Relaxed surfaces of ZnAg2SiSe4 (I-42m)

Miller indices refer to the conventional cell with roughly a = 5.7 Å, c = 12.0 Å. A slab's termination, or an adsorbate's site, needn't be the most stable one. Unless it was free, the lattice is the bulk crystal's, which may come from another functional.

A (001) slab (6 Ag, 12 Se, 3 Si and 3 Zn atoms), relaxed in r2SCAN:
24
Lattice="5.5589 0 0 0 5.5589 0 0 0 33.1531" pbc="T T F"
Ag 0 2.779 8.325
Se 1.766 1.25 8.929
Se 3.793 4.309 8.929
Zn 0 0 10.263
Si 2.779 2.779 10.343
Se 4.151 1.517 11.69
Se 1.408 4.042 11.69
Ag 2.779 0 13.357
Ag 0 2.779 13.541
Se 1.335 1.279 15.211
Se 4.224 4.28 15.211
Si 0 0 16.577
Zn 2.779 2.779 16.577
Se 4.224 1.279 17.942
Se 1.335 4.28 17.942
Ag 0 2.779 19.612
Ag 2.779 0 19.796
Se 1.408 1.517 21.463
Se 4.151 4.042 21.463
Si 2.779 2.779 22.81
Zn 0 0 22.891
Se 3.793 1.25 24.224
Se 1.766 4.309 24.224
Ag 0 2.779 24.828

A (001) slab (6 Ag, 12 Se, 3 Si and 3 Zn atoms), relaxed in r2SCAN with the first 12 atoms held:
24
Lattice="5.5589 0 0 0 5.5589 0 0 0 31.392" pbc="T T F"
Ag 2.779 0 11.69
Ag 0 2.779 11.69
Se 1.472 1.472 13.451
Se 4.086 4.086 13.451
Zn 0 0 14.815
Si 2.779 2.779 14.815
Se 4.086 1.472 16.18
Se 1.472 4.086 16.18
Ag 2.779 0 17.941
Ag 0 2.779 17.941
Se 1.307 1.307 19.702
Se 4.252 4.252 19.702
Se 1.282 1.282 7.243
Se 4.277 4.277 7.243
Zn 2.779 2.779 8.51
Si 0 0 8.595
Se 4.239 1.319 9.997
Se 1.319 4.239 9.997
Si 0 0 21.045
Zn 2.779 2.779 21.064
Se 4.253 1.306 22.458
Se 1.306 4.253 22.458
Ag 2.779 0 24.166
Ag 0 2.779 24.166

A (102) slab (10 Ag, 20 Se, 5 Si and 5 Zn atoms), relaxed in r2SCAN:
40
Lattice="5.5589 0 0 0 16.7303 0 0 0 23.095" pbc="T T F"
Se 3.955 8.588 6.708
Se 3.869 0.1 7.015
Se 4.423 4.709 7.532
Se 4.204 13.199 7.513
Ag 3.19 10.707 7.818
Ag 3.263 2.429 7.95
Zn 3.096 6.778 7.89
Si 3.115 15.05 8.06
Ag 5.097 8.838 9.008
Ag 5.252 0.611 9.226
Se 1.334 15.145 9.386
Si 0.006 4.739 9.485
Se 1.192 6.71 9.451
Se 1.241 2.789 9.56
Zn 5.54 12.951 9.613
Se 1.384 10.978 9.672
Se 4.224 4.823 11.383
Zn 2.731 2.824 11.547
Ag 2.811 7.049 11.491
Se 4.076 9.34 11.502
Si 2.69 11.189 11.547
Se 4.076 13.039 11.593
Ag 2.811 15.33 11.604
Se 4.224 0.826 11.712
Se 1.384 11.401 13.423
Se 1.241 2.859 13.535
Zn 5.54 9.428 13.482
Si 0.006 0.909 13.61
Se 1.192 15.669 13.644
Se 1.334 7.233 13.709
Ag 5.252 5.037 13.869
Ag 5.097 13.54 14.087
Si 3.115 7.329 15.035
Ag 3.263 3.219 15.145
Zn 3.096 15.6 15.205
Ag 3.19 11.672 15.277
Se 4.423 0.94 15.563
Se 4.204 9.179 15.582
Se 3.869 5.548 16.08
Se 3.955 13.791 16.387
